Relaxed surfaces of CsSi2AuBr6 (Pa-3)

Miller indices refer to the conventional cell with roughly a = 10.9 Å. A slab's termination, or an adsorbate's site, needn't be the most stable one. Unless it was free, the lattice is the bulk crystal's, which may come from another functional.

A (100) slab (4 Au, 24 Br, 4 Cs and 8 Si atoms), relaxed in r2SCAN:
40
Lattice="11.1003 0 0 0 11.1003 0 0 0 27.573" pbc="T T F"
Br 2.65 5.163 8.204
Br 2.9 10.713 8.204
Br 5.307 2.791 8.451
Br 0.243 8.341 8.451
Si 4.007 4.167 9.705
Si 1.543 9.718 9.705
Br 2.578 2.74 10.788
Br 2.973 8.29 10.788
Br 8.539 2.65 11.029
Br 8.112 8.2 11.029
Au 0.279 0.016 11.109
Cs 5.475 0.127 11.093
Au 5.271 5.566 11.109
Cs 0.075 5.677 11.093
Si 9.917 1.378 12.338
Si 6.733 6.928 12.338
Br 8.444 0.262 13.681
Br 8.206 5.812 13.681
Br 5.294 2.907 13.812
Br 10.844 2.907 13.761
Br 0.256 8.457 13.812
Br 5.806 8.457 13.761
Br 2.894 0.262 13.892
Br 2.656 5.812 13.892
Si 4.367 1.378 15.235
Si 1.183 6.928 15.235
Au 5.829 0.016 16.464
Cs 11.025 0.127 16.48
Br 2.989 2.65 16.544
Au 10.821 5.566 16.464
Cs 5.625 5.677 16.48
Br 2.561 8.2 16.544
Br 8.128 2.74 16.786
Br 8.523 8.29 16.786
Si 9.557 4.167 17.868
Si 7.093 9.718 17.868
Br 10.857 2.791 19.122
Br 5.793 8.341 19.122
Br 8.201 5.163 19.369
Br 8.45 10.713 19.369

A (210) slab (12 Au, 72 Br, 12 Cs and 24 Si atoms), relaxed in r2SCAN with the first 80 atoms held:
120
Lattice="11.1003 0 0 0 24.821 0 0 0 34.8214" pbc="T T F"
Br 2.821 3.892 12.798
Br 2.729 16.302 12.798
Au 0 9.928 12.976
Cs 5.55 9.928 12.976
Cs 0 22.339 12.976
Au 5.55 22.339 12.976
Br 8.372 3.554 13.154
Br 8.279 15.965 13.154
Br 5.781 1.295 14.138
Br 10.87 13.706 14.138
Br 0.231 1.145 14.213
Br 5.319 13.556 14.213
Br 8.409 7.508 14.444
Br 2.859 7.591 14.403
Br 8.241 19.919 14.444
Br 2.691 20.001 14.403
Si 9.744 9.322 14.796
Si 6.907 21.732 14.796
Si 6.907 3.144 14.851
Si 9.744 15.555 14.851
Br 2.729 11.413 15.43
Br 2.821 23.824 15.43
Cs 0 4.964 15.458
Au 5.55 4.964 15.458
Br 8.279 10.926 15.486
Au 0 17.375 15.458
Cs 5.55 17.375 15.458
Br 8.372 23.336 15.486
Si 1.356 0.607 16.12
Si 4.194 6.784 16.065
Si 4.194 13.017 16.12
Si 1.356 19.195 16.065
Br 8.241 2.337 16.513
Br 2.691 2.42 16.472
Br 8.409 14.748 16.513
Br 2.859 14.831 16.472
Br 10.87 8.783 16.703
Br 5.781 21.194 16.703
Br 5.319 8.633 16.778
Br 0.231 21.043 16.778
Br 2.729 6.374 17.762
Br 2.821 18.785 17.762
Au 0 0 17.94
Cs 5.55 0 17.94
Cs 0 12.411 17.94
Au 5.55 12.411 17.94
Br 8.279 6.037 18.118
Br 8.372 18.447 18.118
Br 10.87 3.778 19.102
Br 5.781 16.188 19.102
Br 5.319 3.627 19.177
Br 0.231 16.038 19.177
Br 8.241 9.99 19.408
Br 2.691 10.073 19.367
Br 8.409 22.401 19.408
Br 2.859 22.484 19.367
Si 9.744 5.626 19.816
Si 6.907 11.804 19.76
Si 6.907 18.037 19.816
Si 9.744 24.214 19.76
Br 2.729 1.485 20.394
Au 0 7.446 20.422
Cs 5.55 7.446 20.422
Br 2.821 13.895 20.394
Cs 0 19.857 20.422
Au 5.55 19.857 20.422
Br 8.279 0.997 20.45
Br 8.372 13.408 20.45
Si 1.356 9.266 21.029
Si 4.194 21.677 21.029
Si 4.194 3.089 21.084
Si 1.356 15.499 21.084
Br 2.859 4.903 21.436
Br 2.691 17.313 21.436
Br 8.409 4.82 21.478
Br 8.241 17.23 21.478
Br 0.231 11.115 21.742
Br 5.781 11.265 21.667
Br 5.319 23.526 21.742
Br 10.87 23.676 21.667
Br 8.245 1.065 8.314
Br 8.406 13.475 8.314
Br 0.396 11.013 9.22
Br 6.017 10.981 9.249
Br 5.154 23.424 9.22
Br 10.634 23.392 9.249
Br 2.651 4.73 9.364
Br 2.899 17.14 9.364
Si 9.663 0.47 9.993
Si 6.987 12.88 9.993
Cs 5.448 2.175 10.549
Cs 0.102 14.586 10.549
Au 11.076 2.227 10.65
Br 2.856 8.807 10.562
Au 5.575 14.638 10.65
Br 2.694 21.217 10.562
Si 1.312 4.105 11.095
Si 4.238 16.516 11.095
Si 1.411 10.446 11.158
Si 4.139 22.857 11.158
Br 2.8 12.243 11.523
Br 2.75 24.653 11.523
Br 8.399 12.099 11.624
Br 8.252 24.509 11.624
Br 0.176 5.981 11.677
Br 5.374 18.392 11.677
Br 2.825 8.822 22.708
Br 2.725 21.233 22.708
Cs 10.963 2.449 22.779
Cs 5.687 14.86 22.779
Au 5.614 2.529 22.872
Au 11.037 14.94 22.872
Br 8.403 0.291 24.473
Br 8.247 12.701 24.473
Si 6.994 2.061 24.724
Si 9.656 14.472 24.724
Br 8.44 3.756 25.243
Br 8.21 16.167 25.243
Br 5.912 1.658 26.64
Br 10.738 14.069 26.64

A (110) slab (8 Au, 48 Br, 8 Cs and 16 Si atoms), relaxed in r2SCAN with the first 50 atoms held:
80
Lattice="11.1003 0 0 0 15.6982 0 0 0 35.9495" pbc="T T F"
Br 2.729 9.915 13.828
Br 2.821 2.185 13.946
Br 8.241 5.691 13.92
Br 2.691 5.756 13.854
Si 6.907 0 14.006
Si 1.356 3.925 14.094
Br 8.372 1.74 14.154
Br 2.691 13.932 14.181
Br 8.241 13.866 14.246
Br 8.279 9.708 14.273
Br 10.87 7.876 15.92
Br 5.781 0.092 15.986
Au 0 3.925 16.012
Cs 5.55 3.925 16.012
Br 5.319 7.757 16.039
Si 9.744 9.855 16.012
Au 0 11.774 16.012
Cs 5.55 11.774 16.012
Si 1.356 13.692 16.012
Br 0.231 15.672 16.105
Br 8.409 9.615 17.844
Br 2.859 9.681 17.779
Br 2.821 13.84 17.752
Si 9.744 3.925 17.931
Br 2.729 6.109 17.871
Si 4.194 7.849 18.019
Br 2.859 2.158 18.105
Br 8.279 5.664 18.078
Br 8.409 2.093 18.171
Br 8.372 13.632 18.197
Br 5.781 11.8 19.845
Cs 0 0 19.937
Au 5.55 0 19.937
Si 4.194 1.918 19.937
Br 10.87 4.017 19.91
Cs 0 7.849 19.937
Au 5.55 7.849 19.937
Si 6.907 13.78 19.937
Br 5.319 3.898 20.029
Br 0.231 11.681 19.964
Br 2.729 2.066 21.677
Br 2.691 13.606 21.703
Br 2.821 10.034 21.796
Br 8.241 13.54 21.769
Si 6.907 7.849 21.855
Si 1.356 11.774 21.943
Br 2.691 6.083 22.03
Br 8.372 9.589 22.003
Br 8.279 1.859 22.122
Br 8.241 6.017 22.095
Br 5.2 15.358 8.295
Br 2.767 1.707 9.938
Br 2.558 13.881 10.179
Si 4.091 15.576 10.228
Br 2.742 9.807 10.29
Br 8.383 5.877 10.352
Br 5.891 3.852 11.941
Br 0.254 3.875 12.097
Si 6.886 5.869 12.074
Au 5.5 7.76 12.125
Si 4.163 9.685 12.061
Br 5.298 11.647 12.078
Au 5.473 15.649 12.14
Cs 0.151 0.124 12.198
Cs 11.076 7.758 12.204
Cs 5.526 4.016 23.745
Au 11.05 4.014 23.824
Cs 5.701 11.65 23.752
Au 11.023 11.823 23.809
Br 10.848 0.126 23.871
Si 9.713 2.088 23.888
Si 1.336 5.904 23.876
Br 5.804 7.898 23.852
Br 0.341 7.921 24.008
Br 2.833 5.897 25.598
Br 8.292 1.967 25.659
Si 9.641 11.895 25.721
Br 8.108 13.591 25.771
Br 8.318 10.066 26.012
Br 10.751 12.114 27.654

A (111) slab (8 Au, 48 Br, 8 Cs and 16 Si atoms), relaxed in r2SCAN with the first 18 atoms held:
80
Lattice="15.6982 0 0 7.8491 13.595 0 0 0 29.4204" pbc="T T F"
Si 0 0 13.855
Br 10.007 1.14 14.555
Br 3.832 4.359 14.555
Br 17.438 7.952 14.599
Br 9.708 8.097 14.555
Br 13.866 8.112 14.599
Br 15.79 11.125 14.599
Cs 7.849 4.532 14.71
Cs 15.698 4.532 14.71
Cs 11.774 11.329 14.71
Cs 19.623 11.329 14.71
Br 1.832 0.951 14.822
Br 13.958 1.111 14.822
Br 7.757 11.533 14.822
Br 5.991 0.967 14.865
Br 11.866 4.705 14.865
Br 5.691 7.924 14.865
Si 15.698 9.063 15.565
Br 9.47 12.355 8.045
Br 15.768 1.975 8.065
Br 21.638 12.624 8.174
Br 13.778 12.232 8.376
Br 13.83 5.65 8.479
Br 19.529 9.149 8.486
Cs 15.671 9.062 8.602
Cs 12.086 2.292 8.783
Cs 7.58 9.26 8.789
Si 7.855 13.556 9.129
Si 13.792 12.383 10.687
Si 13.832 5.773 10.817
Si 19.445 9.015 10.832
Br 15.894 6.616 11.236
Br 11.811 13.301 11.2
Br 13.546 10.177 11.274
Br 17.681 10.38 11.277
Br 14.044 3.595 11.436
Br 2.241 3.238 11.543
Br 21.229 10.298 11.461
Au 7.857 13.572 11.485
Br 11.74 0.174 11.6
Br 9.836 3.192 11.594
Au 19.467 6.812 11.608
Br 8.078 6.867 11.584
Au 11.952 6.898 11.631
Br 9.658 10.07 11.584
Au 15.689 13.453 11.557
Br 5.802 3.521 11.659
Si 9.727 1.01 12.34
Si 3.896 4.572 12.317
Si 9.968 7.932 12.34
Si 5.819 1.149 17.175
Si 11.84 4.412 17.161
Si 5.904 7.982 17.177
Br 7.769 2.208 17.69
Br 5.911 5.777 17.705
Au 3.839 2.231 17.827
Au 11.89 2.165 17.824
Br 17.446 5.492 17.808
Br 9.976 5.595 17.776
Br 13.543 5.77 17.817
Br 19.605 8.753 17.844
Au 7.802 9.203 17.828
Br 11.675 9.361 17.849
Br 17.911 12.354 17.815
Br 13.979 12.616 17.846
Au 15.717 9.055 17.913
Br 15.62 2.429 17.969
Br 21.476 12.272 17.985
Br 9.99 12.497 18.049
Si 17.611 3.348 18.591
Si 9.712 10.333 18.592
Si 19.693 13.537 18.602
Si 15.754 9.059 20.272
Br 17.469 3.536 20.815
Cs 11.934 7.198 20.816
Br 19.587 13.356 20.823
Br 9.939 10.287 20.851
Br 15.535 6.979 21.184
Br 17.572 9.904 21.24
Br 14.011 10.197 21.195
